Relaxed crystal structures

Li2Mn(CO3)(PO4) (P-1), relaxed in r2SCAN+U:
{"group": "P-1", "cell": {"a": 5.029, "b": 6.184, "c": 8.447, "alpha": 95, "beta": 91.68, "gamma": 93.46}, "sites": [["Li", "2i", 0.3246, -0.0276, 0.2855], ["Li", "2i", 0.2231, 0.4742, 0.2731], ["Mn", "2i", 0.2108, 0.2526, 0.8512], ["C", "2i", 0.2772, 0.252, 0.558], ["P", "2i", 0.3068, 0.7584, 0.9245], ["O", "2i", 0.0588, 0.2214, 0.6371], ["O", "2i", 0.3057, 0.9495, 0.8202], ["O", "2i", 0.188, 0.8146, 0.0862], ["O", "2i", 0.1464, 0.5614, 0.8373], ["O", "2i", 0.2683, 0.2439, 0.4093], ["O", "2i", 0.3976, 0.3017, 0.0552], ["O", "2i", 0.4921, 0.286, 0.6458]]}

Li2Mn3O7 (P-1), relaxed in r2SCAN+U:
{"group": "P-1", "cell": {"a": 5.913, "b": 6.406, "c": 7.513, "alpha": 104.05, "beta": 111.72, "gamma": 104.92}, "sites": [["Li", "2i", 0.2216, 0.2224, 0.0687], ["Li", "2i", 0.2194, 0.3475, 0.5323], ["Mn", "2i", 0.1423, 0.6421, 0.2218], ["Mn", "2i", 0.2828, 0.7765, 0.9219], ["Mn", "2i", 0.4197, 0.9208, 0.641], ["O", "2i", 0.0764, 0.3604, 0.2566], ["O", "2i", 0.0831, 0.7884, 0.4308], ["O", "2i", 0.2107, 0.9122, 0.1433], ["O", "2i", 0.2147, 0.5072, 0.9907], ["O", "2i", 0.3483, 0.0528, 0.8619], ["O", "2i", 0.3967, 0.6747, 0.7301], ["O", "2i", 0.4963, 0.2034, 0.5746]]}

Li3MnSbO6 (C2), relaxed in r2SCAN+U:
{"group": "C2", "cell": {"a": 5.09, "b": 8.838, "c": 5.092, "beta": 109.53}, "sites": [["Li", "2a", 0, 0, 0], ["Li", "2a", 0, 0.3025, 0], ["Li", "2a", 0, 0.6815, 0], ["Mn", "2b", 0, 0.8221, 0.5], ["Sb", "2b", 0, 0.4876, 0.5], ["O", "4c", 0.202, 0.6582, 0.7372], ["O", "4c", 0.2258, 0.8406, 0.2672], ["O", "4c", 0.2421, 0.4612, 0.2679]]}
